Relaxed structures from a DFT study of anatase TiO2 with 2 Ga for Ti and 2 Cl for O in 8 formula units; lowest arrangement found, stress-free

They can include metastable forms, forms that only their symmetry keeps from distorting, and reference structures, such as a clean host or a free molecule. Many lattices were held, and may come from another functional. Learned potentials proposed many of the starting structures, and made any amorphous part.

A crystal, started in the anatase structure (GaTi3O7Cl), loosely relaxed in PBEsol with the lattice free:
{"group": "Cm", "cell": {"a": 9.012, "b": 7.339, "c": 9.323, "beta": 90.46}, "sites": [["Cl", "2a", 0.0136, 0.5, 0.2669], ["Cl", "2a", 0.2785, 0.5, 0.4841], ["Ga", "2a", 0.3095, 0.5, 0.2422], ["Ga", "2a", 0.4588, 0, 0.507], ["O", "2a", 0.0247, 0, 0.289], ["O", "2a", 0.0444, 0, 0.7145], ["O", "2a", 0.2462, 0, 0.0251], ["O", "2a", 0.2535, 0, 0.4494], ["O", "2a", 0.2946, 0.5, 0.0322], ["O", "2a", 0.4868, 0, 0.7153], ["O", "4b", 0.0214, 0.2513, 0.5432], ["O", "4b", 0.2476, 0.2739, 0.794], ["O", "4b", 0.271, 0.2469, 0.2007], ["O", "4b", 0.4992, 0.2346, 0.9504], ["Ti", "2a", 0.0525, 0, 0.5042], ["Ti", "2a", 0.2229, 0, 0.2355], ["Ti", "4b", 0.0534, 0.2574, 0.7569], ["Ti", "4b", 0.3053, 0.2489, 0.9868]]}

A crystal, started in the anatase structure (GaTi3O7Cl), relaxed in PBEsol with the lattice free:
{"group": "P2_1", "cell": {"a": 5.386, "b": 5.385, "c": 10.529, "beta": 94.41}, "sites": [["Cl", "2a", 0.1126, 0.7993, 0.5538], ["Ga", "2a", 0.3461, 0.518, 0.4619], ["O", "2a", 0.0318, 0.2688, 0.0375], ["O", "2a", 0.2074, 0.4914, 0.7703], ["O", "2a", 0.2263, 0.9938, 0.8151], ["O", "2a", 0.2756, 0.9825, 0.1881], ["O", "2a", 0.2835, 0.4539, 0.2915], ["O", "2a", 0.4372, 0.2785, 0.581], ["O", "2a", 0.487, 0.7254, 0.0355], ["Ti", "2a", 0.0362, 0.2441, 0.2136], ["Ti", "2a", 0.2619, 0.9901, 0.0001], ["Ti", "2a", 0.4381, 0.268, 0.7716]]}

A crystal, started in the anatase structure (GaTi3O7Cl), relaxed in r2SCAN+rVV10 with the lattice free:
{"group": "P2_1", "cell": {"a": 5.389, "b": 5.387, "c": 10.504, "beta": 94.67}, "sites": [["Cl", "2a", 0.1145, 0.8019, 0.5516], ["Ga", "2a", 0.3491, 0.5219, 0.4617], ["O", "2a", 0.0339, 0.2687, 0.0377], ["O", "2a", 0.2042, 0.4903, 0.7708], ["O", "2a", 0.2237, 0.993, 0.8148], ["O", "2a", 0.2787, 0.9823, 0.1889], ["O", "2a", 0.2869, 0.4544, 0.2917], ["O", "2a", 0.4345, 0.2806, 0.5801], ["O", "2a", 0.4851, 0.7216, 0.0356], ["Ti", "2a", 0.039, 0.2438, 0.2143], ["Ti", "2a", 0.262, 0.9879, 0.0001], ["Ti", "2a", 0.4352, 0.2674, 0.7709]]}

A crystal, started in the anatase structure (GaTi3O7Cl), relaxed in LDA with the lattice free:
{"group": "P2_1", "cell": {"a": 5.325, "b": 5.326, "c": 10.439, "beta": 94.1}, "sites": [["Cl", "2a", 0.39, 0.8032, 0.9449], ["Ga", "2a", 0.1566, 0.5186, 0.0381], ["O", "2a", 0.0158, 0.7214, 0.4636], ["O", "2a", 0.0624, 0.2789, 0.9201], ["O", "2a", 0.2135, 0.4587, 0.2094], ["O", "2a", 0.2252, 0.983, 0.311], ["O", "2a", 0.2739, 0.9935, 0.6851], ["O", "2a", 0.2915, 0.4912, 0.7309], ["O", "2a", 0.4672, 0.2682, 0.4628], ["Ti", "2a", 0.0578, 0.2645, 0.7292], ["Ti", "2a", 0.2393, 0.989, 0.4999], ["Ti", "2a", 0.4647, 0.2436, 0.2855]]}
